Relaxed crystal structures

Pd2Be9Zn (P-4m2), relaxed in r2SCAN:
{"group": "P-4m2", "cell": {"a": 4.288, "c": 6.081}, "sites": [["Zn", "1a", 0, 0, 0], ["Be", "1c", 0.5, 0.5, 0.5], ["Pd", "2g", 0, 0.5, 0.2602], ["Be", "4j", 0.2521, 0, 0.3777], ["Be", "4k", 0.2536, 0.5, 0.8721]]}

Pd8Zn4Al4H (P4mm), no spin, relaxed in r2SCAN:
{"group": "P4mm", "cell": {"a": 5.942, "c": 6.481}, "sites": [["Al", "1a", 0, 0, 0.98], ["Al", "1b", 0.5, 0.5, 0.029], ["Al", "2c", 0.5, 0, 0.5198], ["Zn", "1a", 0, 0, 0.5479], ["Zn", "1b", 0.5, 0.5, 0.5058], ["Zn", "2c", 0.5, 0, 0.0166], ["Pd", "4d", 0.2458, 0.2458, 0.2677], ["Pd", "4d", 0.2563, 0.2563, 0.7675], ["H", "1a", 0, 0, 0.2666]]}

Pd3Be16Zn5 (P-43m), relaxed in r2SCAN:
{"group": "P-43m", "cell": {"a": 6.164}, "sites": [["Zn", "1a", 0, 0, 0], ["Pd", "3c", 0, 0.5, 0.5], ["Zn", "4e", 0.25, 0.25, 0.25], ["Be", "4e", 0.6251, 0.6251, 0.6251], ["Be", "12i", 0.1278, 0.1278, 0.6222]]}

Pd3Be16Zn5H (R3m), no spin, relaxed in r2SCAN:
{"group": "R3m", "cell": {"a": 8.748, "c": 10.792}, "sites": [["Zn", "3a", 0, 0, 0.993], ["Pd", "9b", 0.1666, 0.8334, 0.3343], ["Zn", "3a", 0, 0, 0.2295], ["Zn", "9b", 0.1658, 0.8342, 0.585], ["Be", "3a", 0, 0, 0.6328], ["Be", "9b", 0.9145, 0.0855, 0.4653], ["Be", "9b", 0.8358, 0.1642, 0.2932], ["Be", "9b", 0.0829, 0.9171, 0.7918], ["Be", "18c", 0.4129, 0.0801, 0.459], ["H", "3a", 0, 0, 0.3996]]}

Pd3Be16Zn5 (P-43m), relaxed in revTPSS:
{"group": "P-43m", "cell": {"a": 6.139}, "sites": [["Zn", "1a", 0, 0, 0], ["Pd", "3c", 0, 0.5, 0.5], ["Zn", "4e", 0.2499, 0.2499, 0.2499], ["Be", "4e", 0.6251, 0.6251, 0.6251], ["Be", "12i", 0.1277, 0.1277, 0.6223]]}

PdBe4Zn (Pmma), relaxed in r2SCAN:
{"group": "Pmma", "cell": {"a": 4.381, "b": 4.342, "c": 6.186}, "sites": [["Pd", "2e", 0.25, 0, 0.1393], ["Zn", "2f", 0.25, 0.5, 0.3803], ["Be", "4k", 0.25, 0.2442, 0.759], ["Be", "2c", 0, 0, 0.5], ["Be", "2b", 0, 0.5, 0]]}

Pd8Be7Zn (Pm-3m), relaxed in r2SCAN:
{"group": "Pm-3m", "cell": {"a": 5.693}, "sites": [["Zn", "1a", 0, 0, 0], ["Be", "1b", 0.5, 0.5, 0.5], ["Be", "3c", 0, 0.5, 0.5], ["Be", "3d", 0.5, 0, 0], ["Pd", "8g", 0.2551, 0.2551, 0.2551]]}

Pd8Be7Al (Pm-3m), no spin, relaxed in r2SCAN:
{"group": "Pm-3m", "cell": {"a": 5.699}, "sites": [["Al", "1a", 0, 0, 0], ["Be", "1b", 0.5, 0.5, 0.5], ["Be", "3c", 0, 0.5, 0.5], ["Be", "3d", 0.5, 0, 0], ["Pd", "8g", 0.2539, 0.2539, 0.2539]]}

Pd4Zn3Si (Im-3m), relaxed in r2SCAN:
{"group": "Im-3m", "cell": {"a": 6.049}, "sites": [["Si", "2a", 0, 0, 0], ["Zn", "6b", 0, 0.5, 0.5], ["Pd", "8c", 0.25, 0.25, 0.25]]}
